Relaxed structures from a DFT study of N on S's site in free-standing monolayer 1T-ZrS2

They can include metastable forms and reference structures, such as a clean host or a free molecule. Learned potentials proposed many of the starting structures, and made any amorphous part.

A slab (NS71Zr36, charge +1), relaxed in HSE06:
108
Lattice="22.0655 0 0 -11.0328 19.1093 0 0 0 19" pbc="T T F"
S 1.933 0.855 7.944
S 3.631 4.219 7.923
S -0.132 4.431 7.944
S 5.556 1.032 8.065
S 9.212 1.06 8.118
S 12.903 1.089 8.141
S 7.327 4.23 8.088
S 5.488 7.416 8.088
S 9.189 7.429 8.145
S -1.909 7.49 8.135
S 1.832 7.481 8.064
S -0.01 10.638 8.131
S 3.685 10.633 8.118
S -1.835 13.803 8.144
S 1.857 13.813 8.127
S 5.555 13.815 8.141
S -7.34 16.896 8.135
S -3.663 16.967 8.131
S 0.019 16.996 8.127
S 3.721 17.012 8.131
S 16.658 1.082 8.213
S 20.544 1.245 8.242
S 11.036 4.252 8.153
S 14.725 4.265 8.205
S 18.343 4.288 8.165
S 12.868 7.435 8.202
S 16.515 7.452 8.192
S -3.702 10.627 8.177
S 7.361 10.617 8.153
S 11.034 10.612 8.202
S 14.697 10.609 8.203
S -5.519 13.775 8.177
S 9.217 13.805 8.206
S 12.872 13.761 8.192
S 11.046 16.926 8.165
S 7.428 17.07 8.213
Zr 1.724 3.119 9.077
Zr 5.466 3.154 9.482
Zr 9.176 3.183 9.545
Zr 3.625 6.342 9.482
Zr 7.314 6.346 9.522
Zr 0.006 6.425 9.468
Zr 5.506 9.54 9.545
Zr 1.838 9.576 9.547
Zr -7.304 19.087 9.469
Zr -3.66 19.098 9.547
Zr 11.04 0.006 9.56
Zr 14.716 0.025 9.551
N -0.485 1.844 9.591
Zr 12.865 3.198 9.607
Zr -1.893 3.398 9.613
Zr 11.004 6.364 9.6
Zr -3.724 6.462 9.603
Zr 9.174 9.533 9.6
Zr 12.853 9.544 9.65
Zr -5.529 9.582 9.637
Zr -1.833 9.591 9.583
Zr -7.338 12.715 9.638
Zr -3.661 12.75 9.598
Zr 3.687 12.743 9.56
Zr 7.363 12.728 9.607
Zr 0.015 12.76 9.566
Zr -9.137 15.838 9.604
Zr -5.482 15.911 9.584
Zr -1.814 15.927 9.566
Zr 1.863 15.939 9.551
Zr 5.541 15.917 9.551
Zr -10.875 18.955 9.613
Zr 16.546 3.217 9.657
Zr 14.684 6.379 9.656
Zr 11.027 12.712 9.656
Zr 9.22 15.906 9.657
Zr 7.343 19.102 9.734
S 3.464 2.167 10.771
S 1.769 5.102 10.77
S 7.284 2.135 10.946
S 5.438 5.263 10.913
S 3.652 8.426 10.946
S 11.004 2.124 10.998
S 14.707 2.116 11.033
S 9.137 5.291 10.987
S -1.793 5.402 11.036
S 0.019 8.5 10.973
S 7.311 8.453 10.987
S -1.812 11.701 11.021
S 1.858 11.687 10.991
S 5.502 11.653 10.998
S -3.644 14.874 11.021
S 0.033 14.882 10.995
S 3.707 14.884 10.985
S 7.346 14.864 11.034
S -9.09 18.041 11.036
S -5.5 18.061 10.973
S -1.821 18.06 10.991
S 1.872 18.063 10.985
S 5.534 18.058 11.045
S 18.457 2.188 11.055
S 12.84 5.301 11.053
S 16.556 5.34 11.07
S -3.665 8.525 11.055
S 10.998 8.473 11.05
S 14.706 8.501 11.077
S -5.495 11.69 11.066
S 9.172 11.654 11.053
S 12.876 11.67 11.077
S -7.321 14.858 11.056
S 11.064 14.853 11.071
S 9.285 18.076 11.056

A slab (NS71Zr36, net moment 1 μB), relaxed in HSE06:
108
Lattice="22.0655 0 0 -11.0328 19.1093 0 0 0 19" pbc="T T F"
S 1.91 1.017 7.978
S 20.153 1.016 7.981
S 3.671 4.238 8.047
S 0.001 4.331 7.979
S 11.034 16.99 8.049
S 5.542 1.046 8.088
S 16.525 1.045 8.091
S 9.201 1.05 8.132
S 12.866 1.051 8.134
S 7.365 4.239 8.091
S 11.035 4.235 8.116
S 14.704 4.24 8.096
S 18.398 4.238 8.051
S 5.519 7.437 8.087
S 9.198 7.428 8.096
S 12.873 7.427 8.099
S 16.549 7.437 8.094
S -1.839 7.459 8.088
S 1.84 7.46 8.086
S -3.673 10.625 8.131
S 0 10.628 8.141
S 3.673 10.626 8.128
S 7.349 10.618 8.11
S 11.036 10.611 8.096
S 14.719 10.618 8.115
S -5.505 13.799 8.131
S 5.506 13.8 8.131
S 9.188 13.793 8.09
S 12.88 13.793 8.091
S -7.331 16.968 8.088
S -3.667 16.978 8.142
S 3.668 16.978 8.145
S 7.33 16.968 8.09
S -1.835 13.802 8.154
S 1.836 13.802 8.154
S 0.001 16.981 8.156
Zr 3.66 0.008 9.501
Zr 18.407 0.008 9.506
Zr 0 0.195 9.496
Zr -1.671 3.088 9.495
Zr 1.671 3.089 9.494
Zr 5.46 3.187 9.483
Zr 16.605 3.186 9.485
Zr 0.001 6.348 9.502
Zr 3.653 6.319 9.477
Zr 18.415 6.319 9.482
Zr 7.34 6.361 9.514
Zr 11.033 6.365 9.532
Zr 14.726 6.36 9.522
Zr 5.508 9.542 9.546
Zr 9.189 9.556 9.526
Zr 12.875 9.555 9.531
Zr 7.362 12.752 9.548
Zr 11.032 12.754 9.514
Zr 9.226 15.971 9.482
Zr 12.839 15.969 9.485
Zr 7.345 0.008 9.568
Zr 11.033 0.003 9.583
Zr 14.722 0.007 9.572
Zr 9.179 3.184 9.552
Zr 12.886 3.182 9.554
Zr -5.507 9.542 9.551
Zr -1.84 9.541 9.568
Zr 1.841 9.541 9.567
Zr -3.682 12.736 9.58
Zr 0 12.733 9.587
Zr 3.683 12.735 9.579
Zr -7.363 12.751 9.551
Zr -5.53 15.928 9.569
Zr -1.843 15.926 9.589
Zr 1.844 15.925 9.59
Zr 5.53 15.927 9.572
N 0 2.123 10.168
S 3.624 2.127 10.917
S 18.442 2.127 10.921
S -1.816 5.261 10.919
S 1.818 5.263 10.916
S 5.496 5.298 10.938
S 16.571 5.296 10.942
S 11.032 14.882 10.94
S -9.224 18.09 10.918
S 9.223 18.087 10.919
S 7.326 2.143 10.966
S 11.032 2.138 10.993
S 14.738 2.143 10.969
S 9.184 5.317 10.968
S 12.879 5.317 10.97
S -3.681 8.459 10.966
S 0 8.473 10.976
S 3.682 8.459 10.961
S 7.358 8.482 10.964
S 11.031 8.493 10.964
S 14.706 8.482 10.969
S -5.53 11.67 10.991
S -1.845 11.669 11.011
S 1.844 11.669 11.01
S 5.529 11.668 10.988
S 9.205 11.678 10.965
S 12.859 11.679 10.967
S -7.387 14.875 10.966
S -3.689 14.862 11.011
S -0.001 14.862 11.022
S 3.687 14.861 11.013
S 7.386 14.873 10.965
S -5.537 18.059 10.977
S -1.846 18.057 11.012
S 1.842 18.057 11.014
S 5.534 18.057 10.981

A slab (NS71Zr36, charge -1), relaxed in r2SCAN+rVV10:
108
Lattice="22.0701 0 0 -11.035 19.1132 0 0 0 19" pbc="T T F"
S 1.909 1.017 7.974
S 20.16 1.017 7.974
S 3.673 4.243 8.044
S 18.398 4.243 8.043
S 0 4.328 7.966
S 5.545 1.049 8.088
S 16.525 1.048 8.088
S 9.202 1.056 8.137
S 12.868 1.056 8.137
S 7.369 4.249 8.101
S 11.035 4.244 8.129
S 14.702 4.248 8.1
S 5.525 7.445 8.101
S 9.199 7.438 8.121
S 12.87 7.438 8.12
S 16.545 7.444 8.099
S -1.845 7.464 8.078
S 1.844 7.465 8.079
S -3.679 10.63 8.134
S 0 10.632 8.137
S 3.68 10.63 8.137
S 7.355 10.624 8.137
S 11.034 10.619 8.129
S 14.715 10.624 8.135
S -5.513 13.802 8.143
S 5.512 13.802 8.145
S 9.191 13.795 8.117
S 12.878 13.795 8.116
S -7.335 16.969 8.096
S -3.67 16.983 8.146
S 3.671 16.983 8.147
S 7.335 16.968 8.097
S 11.035 16.993 8.06
S -1.839 13.806 8.154
S 1.839 13.806 8.156
S 0 16.987 8.156
Zr 3.658 0.011 9.503
Zr 18.411 0.012 9.504
Zr 0 0.191 9.503
Zr -1.677 3.093 9.495
Zr 1.675 3.093 9.495
Zr 5.462 3.188 9.488
Zr 16.605 3.19 9.486
Zr 3.656 6.324 9.484
Zr 18.416 6.324 9.483
Zr 0.001 6.352 9.488
Zr 7.343 6.363 9.542
Zr 14.728 6.364 9.54
Zr 9.225 15.975 9.505
Zr 12.843 15.973 9.504
Zr 7.346 0.008 9.58
Zr 11.035 0.005 9.59
Zr 14.724 0.009 9.58
Zr 9.181 3.184 9.568
Zr 12.887 3.184 9.568
Zr 11.035 6.368 9.56
Zr -5.51 9.546 9.568
Zr -1.841 9.544 9.57
Zr 1.841 9.545 9.571
Zr 5.51 9.546 9.572
Zr 9.192 9.559 9.567
Zr 12.877 9.559 9.566
Zr -3.683 12.74 9.59
Zr 0 12.738 9.592
Zr 3.683 12.741 9.593
Zr -7.363 12.756 9.58
Zr 7.363 12.756 9.582
Zr 11.035 12.759 9.558
Zr -5.53 15.933 9.585
Zr -1.844 15.931 9.596
Zr 1.843 15.931 9.597
Zr 5.529 15.933 9.587
N -0.001 2.127 10.183
S 3.622 2.129 10.927
S 18.448 2.13 10.927
S -1.813 5.262 10.921
S 1.812 5.262 10.921
S -9.226 18.103 10.936
S 9.225 18.102 10.937
S 7.325 2.143 10.984
S 11.035 2.137 11.014
S 14.745 2.144 10.983
S 5.491 5.296 10.957
S 9.186 5.315 10.998
S 12.885 5.315 10.997
S 16.579 5.296 10.956
S -3.676 8.458 10.979
S -0.001 8.468 10.981
S 3.675 8.458 10.98
S 7.355 8.482 11.002
S 11.036 8.492 11.006
S 14.716 8.482 10.999
S -5.525 11.672 11.018
S -1.842 11.669 11.023
S 1.841 11.669 11.025
S 5.524 11.672 11.02
S 9.205 11.684 11.011
S 12.866 11.683 11.009
S -7.385 14.884 10.995
S -3.686 14.866 11.03
S 0 14.865 11.034
S 3.686 14.866 11.032
S 7.386 14.884 10.997
S 11.035 14.895 10.976
S -5.539 18.066 10.993
S -1.845 18.06 11.028
S 1.844 18.06 11.028
S 5.539 18.067 10.994

A slab (NS71Zr36, charge -1), relaxed in HSE06:
108
Lattice="22.0655 0 0 -11.0328 19.1093 0 0 0 19" pbc="T T F"
S 1.915 1.024 7.972
S 20.151 1.024 7.972
S 0 4.339 7.985
S 11.033 16.995 8.032
S 5.545 1.052 8.09
S 9.201 1.054 8.137
S 12.865 1.054 8.138
S 16.519 1.052 8.091
S 3.67 4.246 8.056
S 7.363 4.244 8.098
S 11.033 4.237 8.12
S 14.703 4.245 8.101
S 18.396 4.246 8.058
S 5.515 7.439 8.1
S 9.193 7.428 8.098
S 12.873 7.428 8.1
S 16.551 7.439 8.104
S -1.84 7.463 8.107
S 1.839 7.463 8.105
S -3.669 10.624 8.145
S 3.668 10.624 8.142
S 7.344 10.617 8.111
S 11.034 10.612 8.088
S 14.722 10.617 8.114
S -5.5 13.799 8.131
S 5.5 13.8 8.129
S 9.185 13.794 8.077
S 12.882 13.794 8.079
S -7.326 16.972 8.08
S -3.665 16.982 8.145
S 3.664 16.982 8.144
S 7.326 16.972 8.079
S -0.001 10.626 8.161
S -1.834 13.801 8.163
S 1.833 13.801 8.162
S 0 16.983 8.159
Zr 3.66 0.01 9.496
Zr 18.406 0.011 9.495
Zr 0 0.197 9.482
Zr -1.671 3.089 9.495
Zr 1.671 3.089 9.495
Zr 5.46 3.189 9.487
Zr 16.604 3.189 9.489
Zr 3.653 6.321 9.494
Zr 18.413 6.321 9.498
Zr 0.001 6.351 9.518
Zr 7.341 6.362 9.524
Zr 11.033 6.366 9.532
Zr 14.725 6.362 9.528
Zr 9.19 9.557 9.524
Zr 12.875 9.557 9.526
Zr -7.361 12.754 9.544
Zr 7.361 12.754 9.541
Zr 11.033 12.756 9.503
Zr 9.225 15.972 9.463
Zr 12.84 15.971 9.465
Zr 7.345 0.009 9.573
Zr 11.033 0.005 9.585
Zr 14.721 0.009 9.574
Zr 9.179 3.184 9.557
Zr 12.886 3.184 9.559
Zr -5.508 9.544 9.56
Zr -1.842 9.543 9.59
Zr 1.842 9.543 9.588
Zr 5.508 9.544 9.556
Zr -3.682 12.738 9.587
Zr 0 12.735 9.601
Zr 3.682 12.738 9.585
Zr -5.529 15.929 9.566
Zr -1.844 15.928 9.593
Zr 1.843 15.928 9.592
Zr 5.529 15.929 9.565
N 0 2.121 10.165
S 3.622 2.124 10.918
S 18.443 2.123 10.919
S -1.815 5.255 10.93
S 1.817 5.256 10.929
S 5.499 5.296 10.948
S 11.032 14.887 10.922
S -9.226 18.09 10.906
S 9.226 18.089 10.905
S 7.327 2.143 10.971
S 11.032 2.138 10.998
S 14.739 2.143 10.972
S 9.187 5.319 10.972
S 12.877 5.319 10.974
S 16.567 5.295 10.951
S -3.685 8.46 10.981
S 0.001 8.471 10.997
S 3.686 8.46 10.978
S 7.363 8.485 10.969
S 11.032 8.497 10.96
S 14.702 8.485 10.972
S -5.535 11.675 10.994
S -1.846 11.674 11.026
S 1.847 11.674 11.024
S 5.535 11.674 10.991
S 9.208 11.683 10.956
S 12.857 11.684 10.958
S -7.391 14.878 10.956
S -3.691 14.866 11.015
S 0 14.867 11.028
S 3.691 14.865 11.013
S 7.391 14.878 10.954
S -5.539 18.058 10.975
S -1.845 18.057 11.016
S 1.844 18.057 11.016
S 5.539 18.057 10.975

A slab (NS71Zr36, charge -2, net moment 1 μB), relaxed in r2SCAN+rVV10:
108
Lattice="22.0701 0 0 -11.035 19.1132 0 0 0 19" pbc="T T F"
S 1.913 1.023 7.97
S 20.162 1.023 7.969
S 3.674 4.246 8.048
S 18.401 4.244 8.048
S 0.002 4.332 7.97
S 11.036 17 8.048
S 5.548 1.053 8.085
S 9.204 1.058 8.127
S 12.87 1.058 8.129
S 16.527 1.053 8.08
S 7.369 4.249 8.094
S 11.038 4.244 8.121
S 14.706 4.25 8.091
S 5.523 7.444 8.095
S 9.201 7.437 8.11
S 12.874 7.437 8.103
S 16.553 7.444 8.098
S -1.843 7.465 8.08
S 1.846 7.465 8.085
S -3.675 10.629 8.122
S 0.003 10.631 8.138
S 3.678 10.629 8.126
S 7.354 10.625 8.123
S 11.037 10.619 8.102
S 14.722 10.625 8.122
S -5.508 13.803 8.124
S -1.834 13.808 8.147
S 1.839 13.807 8.142
S 5.512 13.804 8.129
S 9.193 13.798 8.094
S 12.883 13.8 8.098
S -7.332 16.972 8.079
S -3.666 16.987 8.137
S 0.002 16.989 8.14
S 3.671 16.986 8.135
S 7.336 16.973 8.079
Zr 3.665 0.005 9.498
Zr 18.41 0.011 9.497
Zr 0.002 0.19 9.495
Zr -1.675 3.095 9.497
Zr 1.677 3.094 9.499
Zr 5.466 3.189 9.492
Zr 16.603 3.194 9.488
Zr -3.654 6.328 9.492
Zr 3.657 6.328 9.493
Zr 0 6.36 9.499
Zr 7.346 6.366 9.537
Zr 14.727 6.37 9.536
Zr 11.038 12.755 9.537
Zr 9.228 15.97 9.49
Zr 12.846 15.97 9.492
Zr 7.349 0.007 9.573
Zr 11.036 0.004 9.583
Zr 14.722 0.008 9.569
Zr 9.184 3.186 9.564
Zr 12.888 3.187 9.563
Zr 11.038 6.371 9.552
Zr -5.509 9.549 9.565
Zr 1.842 9.549 9.575
Zr 5.512 9.549 9.566
Zr -1.843 9.55 9.574
Zr 9.196 9.561 9.553
Zr 12.88 9.562 9.552
Zr -3.682 12.74 9.584
Zr -0.001 12.738 9.588
Zr 3.682 12.742 9.584
Zr -7.36 12.755 9.565
Zr 7.364 12.755 9.564
Zr -5.526 15.928 9.573
Zr -1.844 15.929 9.587
Zr 1.842 15.929 9.587
Zr 5.528 15.931 9.57
N 0.001 2.126 10.186
S 3.624 2.126 10.931
S 18.448 2.126 10.929
S -1.812 5.259 10.929
S 1.813 5.261 10.93
S -9.226 18.1 10.929
S 9.227 18.1 10.929
S 7.327 2.143 10.983
S 11.036 2.136 11.014
S 14.743 2.141 10.98
S 5.495 5.297 10.959
S 9.188 5.316 10.997
S 12.882 5.316 10.992
S 16.575 5.296 10.963
S -3.679 8.459 10.983
S 0 8.471 10.995
S 3.68 8.459 10.984
S 7.359 8.485 11
S 11.034 8.494 10.994
S 14.713 8.484 11.002
S -5.528 11.674 11.011
S -1.842 11.673 11.03
S 1.843 11.671 11.024
S 5.528 11.675 11.015
S 9.205 11.684 10.994
S 12.865 11.685 11.001
S -7.387 14.884 10.983
S -3.687 14.867 11.031
S 0 14.866 11.03
S 3.688 14.868 11.028
S 7.386 14.883 10.982
S 11.036 14.893 10.966
S -5.538 18.063 10.991
S -1.845 18.06 11.022
S 1.845 18.06 11.025
S 5.538 18.064 10.984

A slab (NS71Zr36, charge +2, net moment 1 μB), relaxed in HSE06:
108
Lattice="22.0655 0 0 -11.0328 19.1093 0 0 0 19" pbc="T T F"
S 20.095 0.992 7.857
S 3.849 4.345 8.009
S 18.257 4.3 8.076
S 11.015 16.847 8.075
S 1.749 1.058 8.156
S 5.54 1.072 8.17
S 9.211 1.056 8.225
S -0.046 4.172 8.157
S 11.006 4.246 8.208
S 7.371 4.256 8.212
S 14.64 4.266 8.174
S -1.861 7.441 8.155
S 1.858 7.447 8.17
S 5.535 7.44 8.21
S 9.18 7.421 8.221
S 12.837 7.431 8.195
S 16.516 7.447 8.165
S -3.68 10.625 8.186
S 0.001 10.643 8.2
S 3.681 10.635 8.221
S 7.344 10.592 8.204
S 11.018 10.583 8.194
S 14.698 10.606 8.176
S 9.178 13.729 8.171
S -5.509 13.792 8.185
S -1.821 13.812 8.228
S 5.502 13.833 8.247
S 12.87 13.762 8.163
S -7.358 16.96 8.152
S -3.655 16.974 8.199
S 12.89 1.034 8.251
S 16.574 1.036 8.27
S 1.842 13.831 8.262
S 0.027 16.975 8.263
S 3.691 16.995 8.294
S 7.347 17.022 8.267
Zr 2.097 3.334 9.229
N 20.602 1.276 9.52
Zr 20.007 3.289 9.451
Zr -0.013 6.368 9.531
Zr 11.015 18.864 9.454
Zr -7.363 19.098 9.525
Zr 5.613 3.17 9.646
Zr 12.853 3.172 9.632
Zr 16.462 3.18 9.586
Zr 14.68 6.38 9.629
Zr 18.321 6.434 9.605
Zr 3.713 6.463 9.644
Zr 12.862 9.55 9.63
Zr -1.84 9.561 9.604
Zr 1.82 9.577 9.613
Zr 5.523 9.585 9.649
Zr 16.534 9.574 9.61
Zr -3.669 12.744 9.632
Zr 7.336 12.73 9.625
Zr 11.025 12.709 9.627
Zr 14.72 12.716 9.609
Zr 12.893 15.832 9.603
Zr -5.512 15.919 9.603
Zr 9.146 15.852 9.585
Zr -3.669 19.081 9.614
Zr 14.776 -0.001 9.731
Zr 18.62 0.134 9.727
Zr 9.221 3.177 9.653
Zr 7.366 6.378 9.68
Zr 11.026 6.373 9.656
Zr 9.193 9.548 9.654
Zr 0.004 12.751 9.681
Zr 3.68 12.765 9.671
Zr -1.828 15.922 9.68
Zr 1.86 15.937 9.738
Zr 5.548 15.982 9.728
Zr 0.023 19.098 9.674
S 3.573 2.186 10.9
S 1.845 5.188 10.9
S -1.852 5.259 10.968
S 16.528 5.346 11.033
S -0.01 8.438 11.017
S -3.685 8.499 11.045
S 11.055 14.824 11.031
S -7.354 14.854 11.044
S -9.242 18.06 10.968
S -5.572 18.066 11.016
S 7.343 2.107 11.081
S 11.027 2.132 11.099
S 14.688 2.169 11.095
S 18.285 2.294 11.077
S 5.497 5.298 11.061
S 9.194 5.301 11.096
S 12.864 5.313 11.074
S 3.659 8.493 11.079
S 7.349 8.498 11.094
S 11.033 8.493 11.084
S 14.708 8.503 11.056
S -5.522 11.675 11.056
S -1.85 11.658 11.07
S 1.836 11.656 11.089
S 5.522 11.67 11.094
S 9.194 11.669 11.07
S 12.879 11.669 11.055
S 7.383 14.82 11.091
S -3.702 14.864 11.069
S -0.011 14.858 11.128
S 3.699 14.857 11.14
S 9.29 17.871 11.077
S -1.862 18.057 11.09
S 1.842 18.069 11.143
S 5.61 18.102 11.125

A slab (NS71Zr36, charge +1, net moment 2 μB), relaxed in HSE06:
108
Lattice="22.0655 0 0 -11.0328 19.1093 0 0 0 19" pbc="T T F"
S 1.91 1.018 7.992
S 20.153 1.018 7.995
S -0.001 4.327 7.986
S 5.54 1.049 8.094
S 16.526 1.049 8.1
S 9.2 1.056 8.137
S 12.867 1.055 8.139
S 3.67 4.238 8.056
S 7.365 4.243 8.103
S 11.033 4.24 8.129
S 14.702 4.243 8.105
S 18.395 4.238 8.06
S 5.521 7.439 8.095
S 9.198 7.433 8.113
S 12.869 7.432 8.113
S 16.545 7.438 8.097
S -1.842 7.456 8.084
S 1.841 7.457 8.082
S -3.677 10.625 8.123
S 0 10.628 8.128
S 3.677 10.626 8.123
S 7.353 10.621 8.122
S 11.033 10.616 8.114
S 14.713 10.62 8.121
S -5.51 13.802 8.13
S -1.837 13.805 8.143
S 1.838 13.806 8.143
S 5.511 13.803 8.133
S 9.189 13.798 8.106
S 12.875 13.797 8.104
S -7.335 16.972 8.096
S -3.67 16.982 8.14
S 3.671 16.983 8.144
S 7.334 16.972 8.101
S 11.032 16.996 8.068
S 0.001 16.986 8.15
Zr 3.659 0.011 9.513
Zr 18.407 0.011 9.519
Zr 0 0.194 9.513
Zr -1.671 3.089 9.508
Zr 1.671 3.089 9.506
Zr 5.461 3.188 9.493
Zr 16.604 3.188 9.497
Zr 0 6.349 9.501
Zr 3.653 6.321 9.482
Zr 18.413 6.32 9.487
Zr 7.34 6.361 9.528
Zr 11.033 6.366 9.549
Zr 14.725 6.361 9.53
Zr 9.19 9.557 9.547
Zr 12.875 9.557 9.546
Zr 11.033 12.757 9.534
Zr 9.224 15.971 9.501
Zr 12.841 15.971 9.498
Zr 7.345 0.009 9.572
Zr 11.033 0.005 9.584
Zr 14.721 0.009 9.577
Zr 9.18 3.184 9.563
Zr 12.886 3.184 9.565
Zr -5.509 9.543 9.552
Zr -1.841 9.541 9.557
Zr 1.841 9.541 9.557
Zr 5.509 9.543 9.551
Zr -3.682 12.737 9.572
Zr 0 12.735 9.575
Zr 3.682 12.737 9.573
Zr -7.362 12.753 9.557
Zr 7.362 12.753 9.56
Zr -5.529 15.93 9.571
Zr -1.843 15.927 9.582
Zr 1.843 15.927 9.584
Zr 5.529 15.93 9.575
N 0 2.126 10.181
S 3.628 2.128 10.929
S 18.438 2.129 10.933
S -1.816 5.268 10.923
S 1.818 5.268 10.921
S 5.494 5.299 10.948
S -9.22 18.089 10.933
S 9.222 18.089 10.936
S 7.328 2.141 10.975
S 11.032 2.135 11.002
S 14.737 2.142 10.978
S 9.184 5.317 10.983
S 12.881 5.317 10.984
S 16.571 5.3 10.952
S -3.678 8.464 10.964
S 0 8.477 10.969
S 3.678 8.462 10.962
S 7.354 8.483 10.978
S 11.033 8.494 10.983
S 14.711 8.484 10.979
S -5.524 11.671 10.991
S -1.842 11.669 11
S 1.842 11.669 11
S 5.524 11.67 10.992
S 9.204 11.681 10.983
S 12.863 11.681 10.982
S -7.382 14.875 10.974
S -3.685 14.86 11.007
S -0.001 14.86 11.013
S 3.684 14.859 11.009
S 7.382 14.874 10.978
S 11.034 14.884 10.958
S -5.531 18.056 10.983
S -1.844 18.053 11.012
S 1.842 18.053 11.014
S 5.531 18.056 10.988

A slab (NS71Zr36, charge +1), relaxed in HSE06:
108
Lattice="22.0655 0 0 -11.0328 19.1093 0 0 0 19" pbc="T T F"
S 3.758 4.293 7.893
S 1.859 0.923 7.988
S -0.11 4.334 7.989
S 5.557 1.053 8.069
S 9.213 1.063 8.133
S 7.356 4.248 8.115
S 5.518 7.431 8.116
S -1.905 7.463 8.127
S 1.852 7.471 8.069
S -0.017 10.632 8.128
S 3.689 10.632 8.133
S -1.844 13.798 8.149
S -7.361 16.912 8.126
S -3.672 16.963 8.128
S 12.892 1.076 8.176
S 11.037 4.255 8.175
S 14.702 4.257 8.221
S 18.307 4.272 8.165
S 9.198 7.434 8.175
S 12.865 7.433 8.217
S 16.511 7.44 8.196
S -3.706 10.617 8.173
S 7.365 10.615 8.175
S 11.03 10.61 8.217
S 14.692 10.606 8.205
S -5.53 13.776 8.172
S 1.844 13.81 8.15
S 5.539 13.812 8.175
S 9.199 13.789 8.22
S 12.86 13.764 8.196
S 11.014 16.904 8.165
S 0.01 16.987 8.15
S 3.701 16.999 8.177
S 16.623 1.052 8.264
S 20.318 1.114 8.256
S 7.384 17.055 8.264
Zr 1.933 3.239 9.03
Zr 0.006 6.399 9.447
Zr -7.327 19.099 9.447
Zr 5.547 3.159 9.525
Zr 3.67 6.409 9.525
Zr 1.825 9.577 9.535
Zr -3.666 19.086 9.535
Zr 14.702 0.01 9.605
N -0.771 1.678 9.633
Zr 9.204 3.183 9.568
Zr 12.864 3.188 9.632
Zr -1.934 3.358 9.605
Zr 7.341 6.362 9.569
Zr 11.015 6.369 9.63
Zr 18.336 6.44 9.609
Zr 9.184 9.54 9.63
Zr -1.84 9.573 9.577
Zr 5.519 9.564 9.568
Zr 16.533 9.573 9.636
Zr -3.672 12.742 9.595
Zr 3.673 12.742 9.582
Zr 7.354 12.732 9.632
Zr 14.718 12.717 9.635
Zr 0.001 12.752 9.578
Zr 12.906 15.844 9.608
Zr -5.502 15.914 9.576
Zr -1.828 15.919 9.578
Zr 1.847 15.929 9.59
Zr 5.521 15.913 9.605
Zr -10.931 18.94 9.604
Zr 0 19.104 9.582
Zr 16.524 3.197 9.67
Zr 14.682 6.373 9.668
Zr 12.857 9.546 9.66
Zr 11.022 12.714 9.668
Zr 9.192 15.897 9.67
Zr 7.327 19.093 9.82
S 3.507 2.195 10.763
S 1.816 5.124 10.764
S 5.461 5.276 10.946
S 7.306 2.118 10.974
S 10.998 2.115 11.027
S 9.153 5.289 11.021
S -1.784 5.378 11.021
S 0.016 8.471 10.958
S 3.648 8.453 10.974
S 7.318 8.468 11.021
S -1.829 11.681 11.018
S 1.837 11.667 11.001
S 5.492 11.653 11.027
S -7.332 14.863 11.05
S -3.67 14.87 11.018
S 0.002 14.864 11.016
S 3.675 14.858 11.027
S 1.834 18.047 11.027
S -9.106 18.06 11.021
S -5.527 18.072 10.958
S -1.849 18.052 11
S 14.683 2.115 11.07
S 18.393 2.196 11.101
S 12.844 5.301 11.076
S 16.552 5.339 11.079
S -3.665 8.513 11.05
S 11.007 8.479 11.074
S 14.708 8.502 11.084
S -5.503 11.686 11.062
S 9.174 11.658 11.076
S 12.878 11.672 11.084
S 7.335 14.844 11.07
S 11.061 14.851 11.079
S 5.483 18.028 11.107
S 9.26 18.015 11.101
